Relaxed structures: P21/m Zn3Mo2O9(101) on R-3c Al2O3(01-12)

1 cell of Zn3Mo2O9(101) on 4 of Al2O3(01-12), with [010] along [20-2-1]; the film is strained by +4.0% and −4.1% in the plane and +0.1% along its normal. The learned potential PET-MAD placed the film on the substrate, for up to three pairs of terminations. DFT then relaxed up to 6 Å on each side of the interface, with the rest of the substrate held and the rest of the film rigid, and the same atoms of each slab alone.

The interface (80 Al, 20 Mo, 210 O and 30 Zn atoms), relaxed in r2SCAN+rVV10:
340
Lattice="4.7491 5.1145 0 -9.4981 10.229 0 0 0 51.2" pbc="T T F"
O -0.766 3.575 6.875
O -1.608 6.132 6.873
O 3.141 6.132 6.873
O -5.515 8.689 6.875
O -0.766 8.689 6.875
O -6.357 11.246 6.873
O -1.608 11.246 6.873
O -5.515 13.804 6.875
Al -2.239 2.68 7.282
Al -0.135 5.237 7.282
Al 4.614 5.237 7.282
Al -6.988 7.795 7.282
Al -2.239 7.795 7.282
Al -4.884 10.352 7.282
Al -0.135 10.352 7.282
Al -6.988 12.909 7.282
O 0.93 1.597 7.788
O -3.304 4.154 7.788
O 1.445 4.154 7.788
O -3.819 6.712 7.788
O 0.93 6.712 7.788
O -8.053 9.268 7.788
O -3.304 9.268 7.788
O -3.819 11.826 7.788
Al 0.019 3.032 8.564
Al -2.392 5.589 8.563
Al 2.357 5.589 8.563
Al -4.731 8.146 8.564
Al 0.019 8.146 8.564
Al -7.141 10.703 8.563
Al -2.392 10.703 8.563
Al -4.731 13.261 8.564
O -1.639 2.291 9.012
O -0.735 4.849 9.013
O 4.014 4.849 9.013
O -6.388 7.406 9.012
O -1.639 7.406 9.012
O -5.484 9.964 9.013
O -0.735 9.964 9.013
O -6.388 12.521 9.012
O 0.736 3.118 10.29
O -3.111 5.676 10.289
O 1.638 5.676 10.289
O -4.013 8.232 10.29
O 0.736 8.232 10.29
O -7.86 10.791 10.289
O -3.111 10.791 10.289
O -4.013 13.347 10.29
Al -0.001 4.905 10.676
Al -2.373 7.463 10.675
Al 2.376 7.463 10.675
Al -4.75 10.02 10.676
Al -0.001 10.02 10.676
Al -7.122 12.577 10.675
Al -2.373 12.577 10.675
Al -4.75 15.134 10.676
O -0.92 1.233 11.383
O -1.454 3.791 11.383
O 3.295 3.791 11.383
O -5.669 6.348 11.383
O -0.92 6.348 11.383
O -6.203 8.905 11.383
O -1.454 8.905 11.383
O -5.669 11.462 11.383
Al 0 2.676 12.091
Al -2.374 5.233 12.091
Al 2.375 5.233 12.091
Al -4.749 7.79 12.091
Al 0 7.79 12.091
Al -7.124 10.348 12.091
Al -2.374 10.348 12.091
Al -4.749 12.905 12.091
O 1.647 1.909 12.446
O -4.022 4.466 12.446
O 0.727 4.466 12.446
O -3.102 7.023 12.446
O 1.647 7.023 12.446
O -8.771 9.58 12.446
O -4.022 9.58 12.446
O -3.102 12.138 12.446
O -0.727 2.763 13.791
O -1.647 5.32 13.791
O 3.102 5.32 13.791
O -5.476 7.878 13.791
O -0.727 7.878 13.791
O -6.396 10.435 13.791
O -1.647 10.435 13.791
O -5.476 12.992 13.791
Al 0 4.553 14.147
Al -2.374 7.11 14.147
Al 2.375 7.11 14.147
Al -4.749 9.668 14.147
Al 0 9.668 14.147
Al -7.124 12.225 14.147
Al -2.374 12.225 14.147
Al -4.749 14.782 14.147
O 1.454 3.438 14.854
O -3.829 5.995 14.854
O 0.92 5.995 14.854
O -3.295 8.553 14.854
O 1.454 8.553 14.854
O -8.578 11.11 14.854
O -3.829 11.11 14.854
O -3.295 13.667 14.854
Al 0 2.323 15.562
Al -2.375 4.881 15.562
Al 2.375 4.881 15.562
Al -4.749 7.438 15.562
Al 0 7.438 15.562
Al -7.124 9.995 15.562
Al -2.374 9.995 15.562
Al -4.749 12.552 15.562
O -0.727 4.114 15.918
O -1.647 6.671 15.918
O 3.102 6.671 15.918
O -5.476 9.228 15.918
O -0.727 9.228 15.918
O -6.396 11.785 15.918
O -1.647 11.785 15.918
O -5.476 14.343 15.918
O 0.727 2.411 17.263
O -3.102 4.968 17.263
O 1.647 4.968 17.263
O -4.022 7.525 17.263
O 0.727 7.525 17.263
O -7.851 10.082 17.263
O -3.102 10.082 17.263
O -4.022 12.64 17.263
Al 0 4.201 17.618
Al -2.374 6.758 17.618
Al 2.375 6.758 17.618
Al -4.749 9.315 17.618
Al 0 9.315 17.618
Al -7.124 11.873 17.618
Al -2.374 11.873 17.618
Al -4.749 14.43 17.618
O -1.457 3.089 18.311
O -0.92 5.65 18.322
O 3.83 5.642 18.313
O -6.201 8.196 18.317
O -1.454 8.201 18.328
O -5.665 10.753 18.315
O -0.922 10.754 18.326
O -6.202 13.312 18.312
Al 0.003 1.967 19.027
Al -2.374 4.528 19.021
Al 2.374 4.522 19.025
Al -4.751 7.089 19.029
Al 0.004 7.086 19.044
Al -7.118 9.638 19.035
Al -2.38 9.637 19.043
Al -4.751 12.195 19.024
O 0.726 3.764 19.389
O -3.106 6.329 19.405
O 1.648 6.32 19.405
O -4.022 8.868 19.436
O 0.733 8.877 19.407
O -7.856 11.419 19.397
O -3.11 11.416 19.422
O -4.012 13.978 19.396
O -0.724 2.042 20.698
O -1.659 4.613 20.695
O 3.114 4.584 20.693
O -5.492 7.134 20.698
O -6.405 9.703 20.717
O -1.648 9.689 20.738
O -5.486 12.26 20.696
O -0.722 7.188 20.751
Al 0.002 3.853 21.096
Al -2.377 6.401 21.113
Al 2.414 6.369 21.114
Al 0.019 8.96 21.113
Al -7.143 11.461 21.12
Al -2.394 11.513 21.14
Al -4.728 14.093 21.093
Al -4.789 8.963 21.16
O 1.469 2.713 21.804
O 0.96 5.278 21.828
O -3.837 5.296 21.852
O -3.288 7.82 21.935
O 1.452 7.822 21.874
O -8.565 10.375 21.868
O -3.824 10.379 21.923
O -3.314 12.92 21.881
Al -4.881 6.753 22.409
Al -4.851 11.864 22.388
Al -0.04 1.721 22.503
Al -2.307 4.152 22.453
Al 2.388 4.179 22.472
Al 0.013 6.742 22.512
Al -2.288 9.312 22.475
Al -7.077 9.291 22.632
O -0.711 3.404 22.781
O -1.578 5.906 22.787
O 3.2 5.86 22.834
O -5.528 8.412 22.837
O -6.367 11.036 22.841
O -5.466 13.585 22.819
O -1.613 10.979 22.887
O -0.732 8.484 22.987
O 0.723 1.361 24.194
O -2.722 4.365 24.212
Zn 4.346 4.735 24.225
O 2.084 3.788 24.324
O 0.217 6.409 24.313
O -7.943 8.968 24.426
Mo -1.293 5.449 24.812
Zn 0.387 8.631 24.781
Mo -7.437 12.407 25.067
O -3.645 8.874 25.227
O -5.871 11.618 25.386
O -2.171 6.632 25.724
Zn -2.07 9.703 25.695
O 3.653 5.537 25.817
Zn -4.183 7.079 25.82
O -0.299 10.275 25.894
O -3.17 11.471 25.941
O -0.583 4.365 26.001
Mo -2.895 13.215 26.004
O 1.559 7.689 26.118
Zn -4.858 10.117 26.094
O -5.939 8.285 26.37
O 1.509 2.426 26.691
Mo 2.655 6.548 26.852
O -3.843 13.912 27.289
Zn 0.393 3.826 27.544
O 1.714 5.382 27.784
O -3.938 6.757 27.812
O -1.922 8.828 27.821
Zn -0.281 10.121 27.927
O -1.017 2.284 27.996
O -5.181 10.442 28.068
O 0.868 8.793 28.726
Mo -2.727 7.591 28.823
O -7.845 10.88 29.14
O -5.901 12.975 29.276
Zn -4.265 14.296 29.273
O 0.708 3.785 29.45
Mo -6.116 11.206 29.353
O -1.637 6.395 29.512
O -1.16 11.017 29.503
Zn 0 2.01 29.821
Zn 2.38 4.561 29.821
O -3.587 8.342 30.14
O -3.108 12.961 30.128
O 4.046 5.347 30.193
Mo 1.37 8.155 30.291
Zn -0.479 5.064 30.372
O 1.145 6.401 30.381
O -1.645 3.356 30.503
Mo -1.984 11.812 30.832
O -5.624 10.608 30.939
O 0.482 8.994 31.55
Zn -4.399 9.268 31.661
O 0.614 1.843 31.906
O -5.612 7.561 31.915
O -2.828 10.632 31.853
O 2.576 3.889 31.966
Zn 4.15 5.25 32.156
O -0.731 5.525 32.272
O -4.122 14.144 32.882
Mo 1.736 2.707 32.988
O -3.353 6.044 33.318
O -1.397 8.121 33.436
Zn 0.23 9.454 33.45
Mo -1.62 6.365 33.529
O -4.295 9.173 33.626
O 3.336 6.176 33.679
O -6.639 11.782 33.689
Zn -5.003 7.398 33.998
Zn -2.623 9.949 33.997
O 0.909 3.501 34.317
O 1.387 8.12 34.304
O -0.957 10.735 34.369
Zn -5.482 10.451 34.548
Mo -3.632 13.543 34.468
O -3.858 11.789 34.557
O -6.647 8.743 34.68
Mo 2.511 6.97 35.008
O -1.129 5.767 35.115
O -4.521 14.382 35.726
Zn 0.097 4.427 35.837
O 1.667 5.791 36.029
O -1.116 2.72 36.092
O -4.389 7.231 36.083
O -2.426 9.277 36.143
Zn -0.853 10.638 36.333
O -5.733 10.913 36.448
O 0.373 9.303 37.058
Mo -3.267 8.094 37.165
O -8.356 11.431 37.494
O -6.399 13.508 37.612
Zn -4.773 14.842 37.626
Mo -6.623 11.753 37.705
O 0.201 4.332 37.803
O -2.144 6.941 37.865
O -1.667 11.563 37.856
Zn -0.507 2.557 38.174
Zn 1.872 5.107 38.174
O 3.539 5.893 38.545
O -4.094 8.888 38.493
O -3.615 13.508 38.481
Mo 0.863 8.702 38.644
Zn -0.986 5.61 38.724
O 0.637 6.947 38.734
O -2.152 3.902 38.856
Mo -2.506 12.353 39.17
O -6.131 11.136 39.29
O -0.041 9.55 39.879
Zn -4.895 9.783 40.002
O 0.221 2.276 40.183
O -6.169 8.152 40.237
O -3.356 11.163 40.179
O 2.175 4.339 40.276
Zn 3.685 5.755 40.539
O -1.225 6.131 40.611
Mo 1.27 3.196 41.276
O -4.628 14.633 41.326
O -3.88 6.67 41.554
Mo -2.162 6.973 41.833
O -1.935 8.729 41.801
Zn -0.278 10.026 41.828
O -4.749 9.624 41.98
O 2.873 6.718 42.056
O -7.211 12.309 42.198
Zn -5.617 7.898 42.254
Zn -3.124 10.616 42.267
O 0.314 4.128 42.388
O 0.919 8.693 42.616
Zn -6.038 10.902 42.644
O -1.459 11.295 42.677
Mo -4.159 13.981 42.905
O -4.454 12.178 42.989
O -7.144 9.281 43.134
O -1.749 6.34 43.431
Mo 2.024 7.543 43.364
Zn -0.432 5.022 43.922
O -5.09 14.762 44.08
O -1.585 3.411 44.331
O 1.059 6.331 44.258

The strained slab of P21/m Zn3Mo2O9(101) alone (20 Mo, 90 O and 30 Zn atoms), relaxed in r2SCAN+rVV10:
140
Lattice="4.7491 5.1145 0 -9.4981 10.229 0 0 0 34.56" pbc="T T F"
O 1.084 1.17 6.954
O -6.31 13.583 7.042
O -0.148 5.131 7.223
Zn -4.813 14.895 7.352
Mo -7.278 12.371 7.934
O -3.485 13.593 7.854
O -2.858 5.499 8.136
O -0.824 7.719 8.295
Mo -1.098 5.913 8.383
O -3.815 8.6 8.602
Zn 0.773 8.993 8.623
O -6.176 11.223 8.691
O 3.947 5.55 8.899
Zn -4.404 6.889 9.03
Zn -2.145 9.279 9.011
O 1.94 7.577 9.067
O 1.356 2.965 9.233
O -0.512 10.273 9.292
O -3.297 11.167 9.43
Mo -3.098 12.929 9.445
Zn -4.978 9.879 9.456
O -6.139 8.127 9.776
O -0.648 5.276 9.974
Mo 2.97 6.478 9.998
Zn 0.548 3.923 10.747
O -4.072 13.719 10.675
O 2.07 5.332 10.998
O -3.851 6.637 11.04
O -0.742 2.286 11.1
O -1.913 8.732 11.094
Zn -0.369 10.109 11.273
O -5.18 10.391 11.396
O 0.874 8.761 11.986
Mo -2.753 7.537 12.109
O -7.854 10.875 12.378
Mo -6.121 11.195 12.634
O -5.944 12.963 12.59
Zn -4.271 14.284 12.555
O 0.702 3.773 12.731
O -1.642 6.383 12.794
O -1.165 11.005 12.785
Zn -0.006 1.999 13.103
Zn 2.374 4.549 13.103
O -3.592 8.33 13.422
O -3.114 12.949 13.409
O 4.041 5.335 13.474
Mo 1.365 8.143 13.573
Zn -0.484 5.052 13.653
O 1.139 6.389 13.663
O -1.65 3.344 13.785
Mo -1.99 11.8 14.113
O -5.63 10.596 14.22
O 0.477 8.982 14.831
Zn -4.404 9.256 14.942
O -2.834 10.62 15.134
O 0.608 1.832 15.188
O 2.571 3.877 15.248
O -5.617 7.549 15.197
Zn 4.144 5.239 15.438
O -0.736 5.513 15.554
O -4.128 14.132 16.163
Mo 1.73 2.695 16.27
O -3.358 6.032 16.599
O -1.402 8.109 16.717
Zn 0.225 9.442 16.731
Mo -1.626 6.353 16.811
O -4.3 9.161 16.908
O 3.33 6.164 16.961
O -6.645 11.771 16.97
Zn -5.008 7.386 17.279
Zn -2.629 9.937 17.279
O 0.903 3.489 17.598
O 1.382 8.108 17.586
O -0.962 10.723 17.651
Mo -3.638 13.531 17.749
Zn -5.487 10.44 17.829
O -3.864 11.777 17.839
O -6.653 8.732 17.961
Mo 2.506 6.958 18.289
O -1.134 5.755 18.397
O -4.526 14.37 19.007
Zn 0.091 4.415 19.119
O 1.661 5.779 19.311
O -1.122 2.708 19.373
O -4.395 7.219 19.364
O -2.432 9.265 19.424
Zn -0.858 10.626 19.614
O -5.739 10.901 19.73
O 0.368 9.291 20.34
Mo -3.273 8.082 20.446
O -8.361 11.42 20.775
O -6.405 13.496 20.893
Zn -4.778 14.83 20.908
Mo -6.628 11.741 20.987
O 0.195 4.32 21.084
O -2.15 6.929 21.147
O -1.672 11.551 21.137
Zn -0.513 2.545 21.456
Zn 1.867 5.095 21.455
O 3.533 5.881 21.827
O -4.1 8.876 21.774
O -3.621 13.496 21.762
Mo 0.857 8.69 21.926
Zn -0.992 5.598 22.006
O 0.632 6.936 22.015
O -2.158 3.89 22.138
Mo -2.512 12.341 22.452
O -6.137 11.124 22.571
O -0.047 9.539 23.161
Zn -4.901 9.772 23.283
O 0.216 2.264 23.464
O -6.175 8.14 23.518
O -3.362 11.152 23.461
O 2.17 4.327 23.558
Zn 3.679 5.744 23.82
O -1.231 6.119 23.892
Mo 1.265 3.184 24.558
O -4.633 14.621 24.607
O -3.885 6.658 24.836
Mo -2.168 6.961 25.115
O -1.941 8.717 25.083
Zn -0.284 10.014 25.11
O 2.868 6.706 25.337
O -4.754 9.612 25.261
Zn -5.622 7.886 25.536
Zn -3.13 10.604 25.548
O -7.217 12.297 25.479
O 0.309 4.116 25.669
O 0.913 8.681 25.898
Zn -6.044 10.891 25.925
O -1.465 11.283 25.959
Mo -4.165 13.969 26.186
O -4.459 12.166 26.271
O -7.149 9.269 26.416
Mo 2.019 7.531 26.645
O -1.755 6.328 26.713
Zn -0.438 5.011 27.203
O -5.095 14.75 27.362
O 1.054 6.319 27.539
O -1.591 3.399 27.612
